Relaxed point defects in SrCaO2 (R-3m)

Each is one defect in a periodic cell, named by the atoms that it adds and removes. Nearby atoms may have rearranged, and its site needn't be the most stable one. Unless it was free, the lattice is the bulk crystal's, which may come from another functional.

O in place of one Ca atom (Ca15O33Sr16, charge -2), loosely relaxed in r2SCAN:
64
Lattice="7.034 -4.0611 -5.7633 0 8.1221 -5.7633 7.034 4.0611 5.7633" pbc="T T T"
O 7.058 2.025 -10.017
O 5.296 5.061 -10.012
O 8.802 5.056 -10.015
Ca 5.284 3.033 -8.62
Ca 7.041 6.086 -8.618
O 7.052 4.048 -7.28
Sr 1.791 5.044 -5.768
Sr 3.544 8.102 -5.777
Sr 7.053 8.108 -5.769
Sr 7.033 2.071 -5.67
Sr 10.476 2.079 -5.684
Sr 5.344 5.032 -5.658
Sr 8.746 5.049 -5.652
O 5.143 2.923 -4.355
O 3.494 -0.047 -4.254
O 8.902 2.973 -4.261
O 10.572 6.086 -4.252
O 7.055 6.257 -4.324
O 8.819 9.167 -4.253
O 7.047 -0.021 -4.25
O 10.569 -0.03 -4.243
O 1.752 3.031 -4.242
O 12.347 3.035 -4.248
O 3.55 6.074 -4.227
O 5.271 9.138 -4.235
Ca 8.765 1.044 -2.869
Ca 5.343 1.078 -2.883
Ca 3.621 4.01 -2.905
Ca 0.013 4.05 -2.886
Ca 10.51 4.07 -2.872
Ca 8.777 7.037 -2.89
Ca 1.782 7.084 -2.85
Ca 5.338 7.099 -2.918
Ca 3.517 10.143 -2.873
O 6.087 4.471 -1.895
O 5.265 -1.059 -1.528
O 8.826 -1.073 -1.527
O 7.066 1.79 -1.482
O 3.528 2.023 -1.531
O 10.564 2.022 -1.528
O 1.747 5.061 -1.523
O 12.366 5.063 -1.534
O 9.006 5.168 -1.484
O 3.516 8.138 -1.526
O 7.045 8.105 -1.528
O 10.583 8.143 -1.53
O 4.963 5.281 -1.349
Sr 8.708 3.085 -0.166
Sr 5.318 3.039 -0.063
Sr 7.053 6.011 -0.116
Sr 10.54 -0.002 -0.005
Sr 1.772 3.051 -0.007
Sr 12.299 3.055 -0.001
Sr 10.562 6.073 -0.007
Sr 5.279 9.114 -0.004
Sr 7.038 12.175 -0.001
O 7.034 4.051 1.515
Ca 7.066 2.019 2.849
Ca 8.807 5.055 2.835
Ca 10.559 2.021 2.869
Ca 5.28 5.076 2.856
O 5.298 3.039 4.235
O 8.795 3.04 4.246
O 7.047 6.072 4.238

O in place of one Ca atom (Ca15O33Sr16, charge -4), loosely relaxed in r2SCAN:
64
Lattice="7.034 -4.0611 -5.7633 0 8.1221 -5.7633 7.034 4.0611 5.7633" pbc="T T T"
O 7.027 2.036 -10.024
O 5.276 5.069 -10.025
O 8.783 5.071 -10.021
O 5.352 1.02 -7.292
O 8.698 1.02 -7.289
O 3.56 4.128 -7.292
O 7.029 4.058 -7.298
O 10.492 4.134 -7.29
O 5.229 7.022 -7.29
O 8.826 7.022 -7.29
Sr 3.535 2.043 -5.708
Sr 10.53 2.036 -5.717
Sr 7.026 2.088 -5.654
Sr 5.321 5.045 -5.656
Sr 8.733 5.046 -5.653
Sr 7.028 8.097 -5.713
O 7.028 -0.055 -4.319
O 5.165 2.986 -4.309
O 8.898 2.981 -4.316
O 3.466 6.115 -4.316
O 10.59 6.114 -4.312
O 7.027 6.212 -4.31
O 3.502 -0.028 -4.243
O 10.551 -0.026 -4.241
O 1.725 3.05 -4.244
O 12.328 3.05 -4.242
O 5.252 9.154 -4.24
O 8.805 9.155 -4.241
Ca 7.027 -2.006 -2.858
Ca 5.297 1.038 -2.906
Ca 8.761 1.037 -2.905
Ca 3.548 4.073 -2.903
Ca 10.506 4.076 -2.903
Ca 1.774 7.091 -2.858
Ca 5.276 7.073 -2.906
Ca 8.783 7.068 -2.905
Ca 12.289 7.096 -2.856
O 7.029 1.47 -1.63
O 3.476 2.009 -1.574
O 10.58 2.008 -1.575
O 4.804 5.353 -1.623
O 9.252 5.35 -1.608
O 7.028 8.158 -1.575
O 7.022 4.04 -1.048
Sr 5.311 3.066 -0.164
Sr 8.736 3.068 -0.175
Sr 7.025 6.017 -0.189
Sr 3.542 0.007 -0.026
Sr 10.514 0.008 -0.027
Sr 1.777 3.064 -0.025
Sr 12.279 3.065 -0.026
Sr 5.265 9.101 -0.028
Sr 8.792 9.101 -0.026
O 7.031 4.06 1.774
Ca 5.287 5.067 2.847
Ca 8.774 5.069 2.846
Ca 3.513 2.03 2.877
Ca 7.028 2.047 2.852
Ca 10.545 2.028 2.876
Ca 7.027 8.118 2.874
O 5.261 3.039 4.279
O 8.798 3.037 4.274
O 7.028 6.103 4.274
Sr 7.033 4.06 5.761

O in place of one Ca atom (Ca15O33Sr16, charge +1, atomic moments summing to 0.9 μB), relaxed in r2SCAN:
64
Lattice="7.034 -4.0611 -5.7633 0 8.1221 -5.7633 7.034 4.0611 5.7633" pbc="T T T"
Sr 7.016 4.052 -11.484
O 7.05 2.024 -9.985
O 5.276 5.095 -9.984
O 8.794 5.079 -9.974
Ca 7.024 0.007 -8.637
Ca 8.799 3.034 -8.606
Ca 5.287 3.053 -8.62
Ca 3.518 6.082 -8.636
Ca 7.026 6.104 -8.606
Ca 10.494 6.06 -8.564
O 7.04 4.065 -7.249
Sr 5.264 -1.004 -5.756
Sr 1.763 5.061 -5.757
Sr 8.739 -1.023 -5.746
Sr 7.073 2.065 -5.695
Sr 5.324 5.095 -5.694
Sr 8.754 5.056 -5.66
Sr 12.313 5.076 -5.746
Sr 3.483 8.082 -5.746
Sr 10.552 8.127 -5.747
O 5.086 2.937 -4.362
O 9.028 2.924 -4.381
O 7.046 6.361 -4.382
O 3.476 0.005 -4.244
O 7.011 0.044 -4.182
O 10.528 0.004 -4.215
O 1.74 3.008 -4.245
O 3.542 6.051 -4.181
O 10.55 6.092 -4.228
O 5.265 9.118 -4.214
Ca 8.875 1.037 -2.973
Ca 5.335 7.17 -2.975
Ca 5.157 1.007 -2.93
Ca 3.449 3.964 -2.931
Ca 10.563 4.036 -2.926
Ca 8.776 7.133 -2.928
Ca 12.317 1.028 -2.844
Ca 7.048 10.155 -2.844
O 6.665 3.841 -2.189
O 6.79 2.483 -1.612
O 5.547 4.628 -1.625
O 5.268 -0.951 -1.52
O 8.781 -0.956 -1.521
O 3.484 2.013 -1.493
O 10.498 2.047 -1.52
O 1.812 5.039 -1.52
O 12.348 5.061 -1.528
O 8.972 5.18 -1.46
O 3.562 8.084 -1.521
O 7.021 8.068 -1.521
O 10.557 8.164 -1.528
Sr 10.578 6.109 -0.062
Sr 7.036 0.064 -0.042
Sr 8.799 3.108 0.009
Sr 3.57 6.066 -0.039
Sr 7.089 6.066 0.007
Sr 5.137 2.968 0.215
O 8.776 1.084 1.487
O 6.994 4.039 1.519
O 5.326 7.058 1.486
Ca 8.754 5.055 2.903
O 5.267 3.042 4.243
O 8.771 3.033 4.258
O 7.012 6.081 4.257

O in place of one Ca atom (Ca15O33Sr16, charge -1, atomic moments summing to 0.9 μB), loosely relaxed in r2SCAN:
64
Lattice="7.034 -4.0611 -5.7633 0 8.1221 -5.7633 7.034 4.0611 5.7633" pbc="T T T"
O 7.052 2.028 -10.004
O 5.297 5.062 -10.003
O 8.799 5.059 -10.004
Ca 5.287 3.036 -8.62
Ca 7.043 6.08 -8.62
Ca 10.55 6.086 -8.64
O 7.05 4.049 -7.263
Sr 3.55 2.011 -5.786
Sr 1.773 5.059 -5.767
Sr 0.006 8.114 -5.762
Sr 3.525 8.106 -5.772
Sr 7.065 8.092 -5.782
Sr 10.551 8.12 -5.764
Sr 7.049 2.06 -5.677
Sr 10.493 2.062 -5.696
Sr 5.333 5.044 -5.672
Sr 8.762 5.045 -5.662
O 5.125 2.926 -4.329
O 1.751 3.027 -4.255
O 8.913 2.972 -4.272
O 12.348 3.027 -4.257
O 7.051 6.281 -4.305
O 3.501 -0.035 -4.247
O 7.042 -0.014 -4.238
O 10.572 -0.027 -4.247
O 3.547 6.071 -4.225
O 10.568 6.086 -4.243
O 5.277 9.143 -4.247
O 8.814 9.164 -4.249
Ca 5.305 1.032 -2.883
Ca 8.781 1.039 -2.885
Ca 3.532 4.001 -2.915
Ca 10.528 4.056 -2.882
Ca 1.777 7.09 -2.855
Ca 5.312 7.149 -2.927
Ca 8.798 7.076 -2.887
O 6.103 4.444 -1.973
O 5.266 -1.054 -1.518
O 8.828 -1.06 -1.528
O 3.523 2.022 -1.533
O 10.559 2.021 -1.534
O 1.753 5.057 -1.526
O 12.367 5.059 -1.533
O 8.998 5.176 -1.462
O 3.524 8.131 -1.522
O 7.041 8.107 -1.537
O 10.581 8.148 -1.518
O 7.042 1.806 -1.449
O 5.015 5.238 -1.405
Sr 8.747 3.069 -0.118
Sr 7.07 6.04 -0.091
Sr 1.767 3.041 -0.002
Sr 5.303 3.014 -0.045
Sr 12.304 3.046 0
Sr 5.287 9.123 0
O 7.036 4.053 1.494
Ca 7.06 2.033 2.86
Ca 10.564 2.022 2.869
Ca 5.288 5.069 2.86
Ca 8.798 5.055 2.852
Ca 7.043 8.109 2.875
O 5.292 3.04 4.235
O 8.794 3.038 4.239
O 7.042 6.074 4.237

Sr in place of one O atom (Ca16O31Sr17, charge +2), relaxed in r2SCAN:
64
Lattice="7.034 -4.0611 -5.7633 0 8.1221 -5.7633 7.034 4.0611 5.7633" pbc="T T T"
O 7.038 1.975 -10.012
O 5.224 5.107 -10.013
O 8.848 5.105 -10.011
Sr 7.035 4.064 -9.174
Sr 5.266 -1.01 -5.755
Sr 1.761 5.063 -5.756
Sr 3.484 2.011 -5.681
Sr 7.037 2.005 -5.719
Sr 10.593 2.012 -5.683
Sr 5.257 5.093 -5.716
Sr 8.817 5.092 -5.716
Sr 7.038 8.17 -5.681
O 3.529 0.004 -4.21
O 10.548 0.003 -4.211
O 7.039 0.089 -4.246
O 5.284 3.049 -4.226
O 8.794 3.049 -4.227
O 1.767 3.052 -4.211
O 12.311 3.053 -4.211
O 3.594 6.049 -4.247
O 10.482 6.048 -4.249
O 7.038 6.091 -4.226
O 5.277 9.133 -4.21
O 8.799 9.133 -4.21
Ca 3.508 -2.022 -2.869
Ca 1.797 1.036 -2.923
Ca 12.279 1.037 -2.924
Ca 5.241 1.103 -2.852
Ca 8.836 1.103 -2.853
Ca 0.005 4.048 -2.87
Ca 3.576 3.986 -2.852
Ca 10.5 3.984 -2.853
Ca 7.038 4.063 -2.857
Ca 5.372 7.099 -2.853
Ca 8.702 7.1 -2.852
Ca 7.038 10.115 -2.923
Ca 7.039 -1.476 -2.739
Ca 2.239 6.831 -2.739
Ca 11.833 6.828 -2.738
O 5.268 -0.944 -1.492
O 8.807 -0.942 -1.493
O 3.518 2.03 -1.51
O 7.038 2.032 -1.505
O 10.558 2.03 -1.511
O 1.817 5.03 -1.492
O 12.258 5.029 -1.493
O 5.279 5.077 -1.506
O 8.799 5.078 -1.506
O 3.589 8.097 -1.494
O 7.037 8.127 -1.511
O 10.488 8.099 -1.494
Sr 3.534 0.011 0.006
Sr 10.542 0.01 0.005
Sr 5.282 3.049 0.028
Sr 8.795 3.049 0.027
Sr 1.777 3.051 0.007
Sr 7.038 6.089 0.026
Sr 5.281 9.124 0.006
O 7.039 4.063 1.561
Ca 3.533 2.038 2.894
O 5.244 3.027 4.207
O 8.832 3.027 4.209
O 7.038 6.134 4.208
Sr 7.037 4.062 5.307

Sr in place of one O atom (Ca16O31Sr17, charge +4), loosely relaxed in r2SCAN:
64
Lattice="7.034 -4.0611 -5.7633 0 8.1221 -5.7633 7.034 4.0611 5.7633" pbc="T T T"
O 7.033 2.171 -9.84
O 5.393 5.011 -9.846
O 8.677 5.01 -9.837
Ca 7.039 -0.005 -8.617
Sr 7.028 4.066 -8.572
Ca 3.517 6.096 -8.616
Ca 10.561 6.096 -8.615
Sr 3.48 2.007 -5.694
Sr 7.038 1.978 -5.669
Sr 5.232 5.105 -5.668
Sr 8.841 5.104 -5.673
O 7.039 0.164 -4.334
O 5.301 3.06 -4.254
O 8.776 3.06 -4.255
O 3.66 6.013 -4.333
O 10.411 6.01 -4.336
O 7.038 6.069 -4.254
O 3.554 -0.015 -4.198
O 10.523 -0.015 -4.198
O 1.765 3.084 -4.199
O 12.312 3.085 -4.198
O 5.249 9.119 -4.199
O 8.829 9.119 -4.198
Ca 7.042 -1.382 -2.92
Ca 5.221 1.123 -2.856
Ca 8.856 1.124 -2.857
Ca 3.582 3.96 -2.855
Ca 10.492 3.956 -2.856
Ca 2.317 6.79 -2.923
Ca 11.751 6.778 -2.922
Ca 5.399 7.107 -2.856
Ca 8.674 7.106 -2.857
Ca 7.038 4.063 -2.832
O 5.332 -1.047 -1.503
O 8.748 -1.042 -1.503
O 3.521 2.032 -1.503
O 7.038 2.01 -1.524
O 10.554 2.031 -1.504
O 1.761 5.138 -1.503
O 5.262 5.088 -1.523
O 8.816 5.089 -1.523
O 12.315 5.134 -1.503
O 3.471 8.094 -1.503
O 7.038 8.123 -1.503
O 10.609 8.095 -1.504
Sr 3.545 0.023 -0.025
Sr 10.534 0.022 -0.024
Sr 1.793 3.056 -0.025
Sr 5.292 3.055 0.049
Sr 8.784 3.054 0.048
Sr 12.285 3.054 -0.023
Sr 7.038 6.078 0.047
Sr 5.286 9.108 -0.025
Sr 8.79 9.108 -0.025
Sr 7.04 0.05 0.069
Sr 3.564 6.069 0.068
O 7.039 4.062 1.568
Ca 7.04 2.038 2.88
Ca 5.286 5.075 2.88
Ca 8.792 5.074 2.88
O 5.26 3.034 4.27
O 8.819 3.035 4.273
O 7.039 6.118 4.27
Sr 7.038 4.063 5.588

Sr in place of one O atom (Ca16O31Sr17, charge -2), loosely relaxed in r2SCAN:
64
Lattice="7.034 -4.0611 -5.7633 0 8.1221 -5.7633 7.034 4.0611 5.7633" pbc="T T T"
Sr 7.039 4.064 -11.475
O 7.036 2.016 -10.015
O 5.258 5.088 -10.024
O 8.817 5.089 -10.021
Ca 7.039 0.024 -8.637
Ca 3.538 6.082 -8.639
Ca 10.538 6.083 -8.638
Sr 7.034 4.063 -7.357
Sr 5.277 -0.999 -5.772
Sr 3.588 2.072 -5.788
Sr 10.489 2.071 -5.789
Sr 1.771 5.071 -5.77
Sr 7.037 8.044 -5.791
Sr 7.038 1.97 -5.693
Sr 5.232 5.102 -5.701
Sr 8.847 5.104 -5.698
O 3.511 0.01 -4.251
O 10.566 0.009 -4.25
O 5.293 9.144 -4.253
O 8.783 9.143 -4.253
O 7.038 0.028 -4.218
O 1.763 3.039 -4.249
O 12.312 3.039 -4.249
O 3.549 6.08 -4.221
O 10.53 6.082 -4.221
O 5.24 3.024 -4.141
O 8.837 3.024 -4.141
O 7.039 6.14 -4.142
Ca 7.037 -1.833 -2.945
Ca 1.764 1.019 -2.883
Ca 5.261 1.045 -2.875
Ca 8.815 1.044 -2.876
Ca 3.538 4.032 -2.875
Ca 10.539 4.03 -2.876
Ca 7.038 4.062 -2.925
Ca 1.946 7.011 -2.945
Ca 12.131 7.01 -2.942
Ca 5.316 7.11 -2.877
Ca 8.758 7.111 -2.876
O 5.217 -0.932 -1.572
O 8.859 -0.931 -1.572
O 1.805 4.983 -1.57
O 12.269 4.983 -1.572
O 3.626 8.132 -1.573
O 10.45 8.132 -1.574
O 3.507 2.024 -1.507
O 7.038 2.026 -1.505
O 10.57 2.024 -1.507
O 5.277 5.079 -1.507
O 8.799 5.079 -1.507
O 7.038 8.138 -1.509
Sr 3.533 -0.003 -0.01
Sr 10.541 -0.003 -0.012
Sr 5.281 3.049 -0.001
Sr 8.794 3.048 -0.002
Sr 1.765 3.061 -0.009
Sr 7.037 6.091 -0.001
Sr 5.271 9.131 -0.01
O 7.038 4.063 1.533
Ca 7.038 2.03 2.879
Ca 5.279 5.08 2.879
O 5.29 3.052 4.24
O 8.787 3.052 4.24
O 7.038 6.084 4.24

Sr in place of one O atom (Ca16O31Sr17, charge +3, atomic moments summing to 0.3 μB), relaxed in r2SCAN:
64
Lattice="7.034 -4.0611 -5.7633 0 8.1221 -5.7633 7.034 4.0611 5.7633" pbc="T T T"
O 7.038 2.052 -9.958
O 5.296 5.068 -9.96
O 8.778 5.067 -9.957
Sr 7.035 4.063 -8.924
Sr 3.48 2.008 -5.686
Sr 7.038 1.995 -5.701
Sr 10.597 2.008 -5.688
Sr 5.248 5.096 -5.7
Sr 8.825 5.095 -5.702
Sr 7.038 8.173 -5.687
O 7.038 0.129 -4.289
O 3.631 6.03 -4.289
O 10.444 6.029 -4.291
O 3.536 -0.007 -4.211
O 10.541 -0.007 -4.212
O 1.763 3.064 -4.211
O 5.288 3.052 -4.241
O 8.789 3.052 -4.242
O 12.314 3.064 -4.211
O 7.038 6.085 -4.241
O 5.265 9.131 -4.212
O 8.811 9.131 -4.211
Ca 3.502 -2.018 -2.865
Ca 1.776 1.024 -2.91
Ca 5.225 1.115 -2.861
Ca 8.851 1.115 -2.862
Ca 0.004 4.04 -2.865
Ca 3.579 3.967 -2.861
Ca 10.497 3.965 -2.862
Ca 7.038 4.063 -2.852
Ca 5.391 7.107 -2.861
Ca 8.683 7.107 -2.861
Ca 7.039 -1.406 -2.827
Ca 2.301 6.798 -2.829
Ca 11.772 6.794 -2.829
O 5.293 -0.991 -1.505
O 8.784 -0.989 -1.505
O 3.518 2.031 -1.509
O 7.038 2.016 -1.522
O 10.557 2.031 -1.51
O 1.789 5.077 -1.505
O 5.267 5.085 -1.522
O 8.811 5.086 -1.522
O 12.287 5.077 -1.505
O 3.536 8.1 -1.506
O 7.038 8.126 -1.509
O 10.542 8.101 -1.505
Sr 3.534 0.016 -0.01
Sr 10.541 0.016 -0.01
Sr 1.782 3.052 -0.01
Sr 5.291 3.054 0.027
Sr 8.786 3.054 0.027
Sr 12.294 3.052 -0.01
Sr 7.038 6.08 0.026
Sr 5.285 9.12 -0.01
Sr 8.791 9.119 -0.01
O 7.039 4.063 1.556
Ca 3.54 2.043 2.898
Ca 7.038 2.016 2.854
Ca 5.266 5.085 2.853
O 5.26 3.036 4.232
O 8.816 3.035 4.234
O 7.038 6.116 4.234
Sr 7.037 4.062 5.451

Sr in place of one O atom (Ca16O31Sr17, charge -1, atomic moments summing to 0.5 μB), relaxed in r2SCAN:
64
Lattice="7.034 -4.0611 -5.7633 0 8.1221 -5.7633 7.034 4.0611 5.7633" pbc="T T T"
Sr 7.036 4.063 -11.474
O 7.041 2.041 -9.956
O 5.291 5.07 -9.952
O 8.803 5.078 -10.005
Ca 10.539 6.085 -8.634
Sr 7.027 4.062 -7.453
Sr 10.51 2.046 -5.782
Sr 3.582 2.066 -5.786
Sr 7.029 8.078 -5.783
Sr 7.027 1.982 -5.679
Sr 5.221 5.095 -5.677
Sr 8.849 5.102 -5.69
O 3.516 0.008 -4.254
O 1.765 3.042 -4.253
O 12.31 3.042 -4.251
O 8.79 9.141 -4.255
O 10.562 0.005 -4.242
O 7.037 0.058 -4.238
O 8.846 3.022 -4.158
O 3.57 6.065 -4.233
O 7.04 6.145 -4.162
O 10.497 6.06 -4.24
O 5.284 9.147 -4.243
O 5.232 3.02 -4.135
Ca 7.054 -1.75 -2.98
Ca 2.014 6.982 -2.978
Ca 12.053 6.96 -2.977
Ca 3.526 -2.025 -2.874
Ca 1.761 1.017 -2.883
Ca 5.249 1.051 -2.864
Ca 8.826 1.056 -2.87
Ca 3.535 4.017 -2.865
Ca 10.536 4.008 -2.867
Ca 0.011 4.065 -2.874
Ca 7.04 4.063 -2.922
Ca 5.331 7.116 -2.871
Ca 8.739 7.119 -2.867
O 5.224 -0.934 -1.567
O 8.841 -0.935 -1.554
O 1.806 4.988 -1.567
O 12.283 4.986 -1.574
O 3.613 8.12 -1.56
O 10.459 8.139 -1.578
O 3.507 2.022 -1.503
O 7.041 2.029 -1.513
O 10.57 2.022 -1.501
O 5.28 5.08 -1.517
O 8.806 5.082 -1.516
O 7.038 8.143 -1.505
Sr 3.537 0.009 -0.021
Sr 10.544 0.01 -0.019
Sr 1.778 3.056 -0.019
Sr 5.285 3.052 -0.001
Sr 8.788 3.055 0.001
Sr 12.301 3.053 -0.015
Sr 7.038 6.085 -0.001
Sr 5.286 9.127 -0.017
Sr 8.793 9.125 -0.015
O 7.037 4.065 1.537
Ca 7.04 2.038 2.878
Ca 5.286 5.076 2.879
O 5.286 3.051 4.25
O 8.786 3.051 4.251
O 7.035 6.081 4.253

Sr in place of one O atom (Ca16O31Sr17, charge -3, atomic moments summing to 0.4 μB), loosely relaxed in r2SCAN:
64
Lattice="7.034 -4.0611 -5.7633 0 8.1221 -5.7633 7.034 4.0611 5.7633" pbc="T T T"
Sr 7.04 4.067 -11.468
O 7.036 2.006 -10.015
O 5.248 5.093 -10.035
O 8.825 5.094 -10.031
Ca 7.039 0.02 -8.64
Ca 3.539 6.086 -8.638
Ca 10.538 6.086 -8.639
Sr 7.044 4.039 -7.396
Sr 5.278 -1.004 -5.768
Sr 3.603 2.083 -5.793
Sr 10.475 2.081 -5.794
Sr 1.766 5.077 -5.768
Sr 7.038 8.023 -5.796
Sr 7.036 1.948 -5.691
Sr 5.207 5.109 -5.694
Sr 8.867 5.11 -5.692
O 3.508 0.012 -4.255
O 10.569 0.011 -4.255
O 1.764 3.038 -4.253
O 12.312 3.038 -4.253
O 5.294 9.143 -4.255
O 8.782 9.143 -4.255
O 7.038 0.039 -4.207
O 3.562 6.078 -4.217
O 10.517 6.081 -4.216
O 5.23 3.017 -4.104
O 8.845 3.017 -4.106
O 7.037 6.149 -4.099
Ca 7.037 -1.806 -2.956
Ca 1.975 6.992 -2.962
Ca 12.105 6.993 -2.956
Ca 1.766 1.02 -2.886
Ca 5.253 1.045 -2.867
Ca 8.823 1.045 -2.868
Ca 3.535 4.027 -2.867
Ca 10.54 4.024 -2.869
Ca 7.038 4.064 -2.931
Ca 5.321 7.116 -2.868
Ca 8.752 7.115 -2.868
O 5.186 -0.913 -1.582
O 8.889 -0.914 -1.584
O 1.801 4.956 -1.582
O 12.273 4.954 -1.586
O 3.651 8.143 -1.58
O 10.42 8.143 -1.58
O 3.504 2.027 -1.499
O 7.038 2.024 -1.502
O 10.574 2.025 -1.5
O 5.275 5.078 -1.503
O 8.801 5.078 -1.504
O 7.038 8.149 -1.504
Sr 3.528 0.001 -0.009
Sr 10.545 0.001 -0.011
Sr 5.282 3.047 -0.003
Sr 8.795 3.046 -0.005
Sr 1.764 3.056 -0.006
Sr 7.037 6.093 -0.005
Sr 5.275 9.135 -0.008
O 7.04 4.069 1.534
Ca 7.038 2.03 2.875
Ca 5.279 5.08 2.875
O 5.295 3.056 4.235
O 8.781 3.055 4.234
O 7.038 6.078 4.235

Ca in place of one O atom (Ca17O31Sr16, charge +2), loosely relaxed in r2SCAN:
64
Lattice="7.034 -4.0611 -5.7633 0 8.1221 -5.7633 7.034 4.0611 5.7633" pbc="T T T"
O 7.039 2.054 -9.969
O 5.298 5.066 -9.968
O 8.775 5.064 -9.97
Ca 7.036 4.062 -9.208
Ca 7.039 -0.012 -8.611
Ca 3.511 6.097 -8.613
Ca 10.564 6.096 -8.611
Sr 5.268 -1.012 -5.74
Sr 8.807 -1.014 -5.742
Sr 3.486 2.01 -5.675
Sr 7.035 2.001 -5.711
Sr 10.593 2.01 -5.676
Sr 1.759 5.067 -5.74
Sr 5.258 5.092 -5.71
Sr 8.815 5.093 -5.71
Sr 12.317 5.068 -5.742
Sr 3.527 8.132 -5.741
Sr 10.548 8.131 -5.74
Sr 7.037 8.165 -5.676
O 3.53 -0.006 -4.198
O 10.543 -0.007 -4.199
O 7.039 0.079 -4.229
O 8.792 3.048 -4.221
O 1.76 3.059 -4.2
O 5.282 3.05 -4.217
O 12.315 3.061 -4.199
O 3.589 6.052 -4.232
O 7.037 6.09 -4.216
O 10.487 6.051 -4.235
O 5.267 9.135 -4.2
O 8.807 9.134 -4.2
Ca 1.796 1.036 -2.908
Ca 12.279 1.035 -2.911
Ca 7.037 10.114 -2.908
Ca 5.248 1.094 -2.84
Ca 8.828 1.095 -2.841
Ca 3.57 3.995 -2.839
Ca 10.502 3.993 -2.841
Ca 7.039 4.06 -2.847
Ca 5.36 7.098 -2.84
Ca 8.712 7.098 -2.84
Ca 7.037 -1.533 -2.744
Ca 2.192 6.858 -2.748
Ca 11.878 6.859 -2.746
O 5.269 -0.949 -1.48
O 8.804 -0.947 -1.48
O 3.514 2.027 -1.494
O 7.037 2.033 -1.493
O 10.563 2.026 -1.494
O 1.813 5.038 -1.479
O 12.26 5.036 -1.482
O 5.28 5.076 -1.496
O 8.796 5.078 -1.494
O 3.58 8.097 -1.48
O 7.037 8.13 -1.494
O 10.493 8.098 -1.479
Sr 8.793 3.05 0.035
Sr 5.283 3.052 0.037
Sr 7.036 6.086 0.036
O 7.039 4.061 1.575
O 5.245 3.029 4.225
O 8.829 3.027 4.225
O 7.036 6.13 4.227
Sr 7.038 4.06 5.358

Ca in place of one O atom (Ca17O31Sr16, charge +4), loosely relaxed in r2SCAN:
64
Lattice="7.034 -4.0611 -5.7633 0 8.1221 -5.7633 7.034 4.0611 5.7633" pbc="T T T"
O 7.035 2.182 -9.857
O 5.408 5.004 -9.862
O 8.666 5.003 -9.855
Ca 7.033 4.063 -8.855
Ca 7.037 -0.006 -8.626
Ca 3.516 6.095 -8.629
Ca 10.561 6.098 -8.627
Sr 7.037 1.971 -5.679
Sr 5.227 5.108 -5.679
Sr 8.848 5.107 -5.68
O 7.038 0.143 -4.325
O 5.3 3.06 -4.266
O 8.776 3.058 -4.267
O 3.644 6.022 -4.324
O 10.429 6.021 -4.326
O 7.037 6.069 -4.267
O 3.555 -0.017 -4.212
O 10.523 -0.016 -4.213
O 1.763 3.087 -4.212
O 12.314 3.086 -4.213
O 5.247 9.12 -4.213
O 8.829 9.119 -4.212
Ca 7.04 -1.425 -2.911
Ca 5.228 1.117 -2.866
Ca 8.849 1.116 -2.867
Ca 3.581 3.968 -2.865
Ca 10.495 3.966 -2.867
Ca 2.284 6.81 -2.913
Ca 11.789 6.803 -2.912
Ca 5.391 7.104 -2.866
Ca 8.683 7.103 -2.866
Ca 7.038 4.062 -2.847
O 5.323 -1.039 -1.51
O 8.755 -1.035 -1.51
O 3.519 2.031 -1.515
O 7.038 2.013 -1.533
O 10.557 2.031 -1.516
O 1.764 5.128 -1.511
O 5.264 5.086 -1.532
O 8.813 5.086 -1.533
O 12.311 5.126 -1.509
O 3.481 8.099 -1.511
O 7.038 8.125 -1.515
O 10.597 8.097 -1.51
Sr 3.543 0.024 -0.032
Sr 10.533 0.024 -0.032
Sr 1.793 3.055 -0.033
Sr 5.293 3.055 0.031
Sr 8.784 3.054 0.031
Sr 12.283 3.055 -0.032
Sr 7.039 6.077 0.03
Sr 5.287 9.109 -0.033
Sr 8.789 9.109 -0.033
Sr 7.038 0.048 0.057
Sr 3.562 6.071 0.055
Sr 10.514 6.069 0.058
O 7.039 4.063 1.557
Ca 7.039 2.025 2.854
Ca 5.274 5.081 2.853
Ca 8.803 5.082 2.853
O 5.253 3.032 4.248
O 8.826 3.031 4.248
O 7.039 6.124 4.249
Sr 7.039 4.061 5.495

Ca in place of one O atom (Ca17O31Sr16, charge -2), relaxed in r2SCAN:
64
Lattice="7.034 -4.0611 -5.7633 0 8.1221 -5.7633 7.034 4.0611 5.7633" pbc="T T T"
Sr 7.037 4.064 -11.475
O 5.292 5.066 -9.967
O 8.781 5.067 -9.967
O 7.035 2.066 -9.948
Ca 7.038 0.017 -8.63
Ca 3.531 6.085 -8.631
Ca 10.544 6.085 -8.632
Ca 7.038 4.057 -7.369
Sr 5.279 -0.996 -5.768
Sr 8.797 -0.997 -5.769
Sr 3.592 2.074 -5.789
Sr 10.485 2.073 -5.791
Sr 1.779 5.071 -5.767
Sr 12.296 5.07 -5.77
Sr 7.037 8.041 -5.793
Sr 3.536 8.113 -5.773
Sr 10.537 8.113 -5.775
Sr 7.036 2.017 -5.727
Sr 5.271 5.079 -5.731
Sr 8.803 5.08 -5.73
O 3.51 0.005 -4.253
O 10.565 0.005 -4.252
O 1.759 3.042 -4.251
O 12.316 3.042 -4.25
O 5.289 9.145 -4.254
O 8.786 9.145 -4.254
O 7.037 0.042 -4.227
O 3.559 6.072 -4.23
O 7.038 6.124 -4.154
O 10.518 6.073 -4.231
O 5.251 3.029 -4.146
O 8.824 3.029 -4.148
Ca 7.038 -1.823 -2.937
Ca 1.766 1.02 -2.884
Ca 5.263 1.047 -2.882
Ca 8.812 1.048 -2.882
Ca 3.542 4.031 -2.882
Ca 10.532 4.029 -2.883
Ca 7.037 4.06 -2.921
Ca 1.96 7.005 -2.935
Ca 12.113 7.004 -2.933
Ca 5.321 7.105 -2.883
Ca 8.752 7.106 -2.883
O 5.212 -0.932 -1.577
O 8.863 -0.931 -1.578
O 1.801 4.976 -1.574
O 12.271 4.974 -1.576
O 3.632 8.134 -1.581
O 10.441 8.134 -1.582
O 3.504 2.022 -1.502
O 7.037 2.024 -1.508
O 10.571 2.022 -1.502
O 5.275 5.079 -1.51
O 8.8 5.08 -1.51
O 7.038 8.14 -1.505
Sr 5.283 3.05 -0.004
Sr 8.791 3.049 -0.005
Sr 7.036 6.089 -0.005
O 7.038 4.064 1.537
Ca 7.037 2.028 2.877
Ca 5.276 5.081 2.879
O 5.291 3.053 4.246
O 8.783 3.052 4.246
O 7.037 6.081 4.246
